Relaxed point defects in BiY7Ga16 (P6/mmm)

Each is one defect in a periodic cell, named by the atoms that it adds and removes. Nearby atoms may have rearranged, and its site needn't be the most stable one. Unless it was free, the lattice is the bulk crystal's, which may come from another functional.

Y in place of one Bi atom (BiGa32Y15), relaxed in r2SCAN:
48
Lattice="0 -7.2327 -8.2704 -8.3516 7.2327 0 -16.7031 14.4653 -16.5408" pbc="T T T"
Ga -20.877 12.055 -22.793
Ga -22.95 13.25 -22.612
Y -18.805 10.849 -20.676
Ga -16.703 12.039 -18.704
Ga -18.807 13.25 -18.74
Ga -12.529 4.822 -18.559
Ga -14.616 6.027 -18.611
Ga -14.616 8.438 -18.611
Ga -16.703 9.647 -18.579
Y -10.453 3.593 -16.541
Y -12.555 7.233 -16.541
Y -14.602 10.825 -16.541
Ga -12.529 4.822 -14.522
Ga -14.616 6.027 -14.471
Ga -14.616 8.438 -14.471
Ga -16.703 9.647 -14.502
Ga -20.881 16.876 -14.522
Ga -16.703 12.039 -14.377
Ga -18.807 13.25 -14.342
Ga -18.807 15.68 -14.342
Y -10.453 3.616 -12.406
Y -12.527 7.233 -12.406
Y -14.602 10.849 -12.406
Y -16.703 14.465 -12.385
Ga -6.247 -1.215 -10.47
Ga -6.247 1.215 -10.47
Ga -8.352 2.426 -10.434
Ga -4.174 -2.411 -10.289
Ga -8.352 4.818 -10.309
Ga -10.439 6.027 -10.34
Ga -10.439 8.438 -10.34
Ga -12.525 9.643 -10.289
Y -2.101 -3.593 -8.27
Y -12.499 7.233 -8.27
Y -8.352 7.233 -8.27
Y -14.602 10.872 -8.27
Ga -12.525 9.643 -6.252
Ga -8.352 4.818 -6.232
Ga -10.439 6.027 -6.201
Ga -10.439 8.438 -6.201
Ga -6.247 1.215 -6.071
Ga -8.352 2.426 -6.107
Y -8.352 7.233 -4.156
Y -4.176 0 -4.135
Y -6.25 3.616 -4.135
Ga -2.104 1.215 -2.199
Ga -4.178 2.411 -2.019
Bi 0 0 0
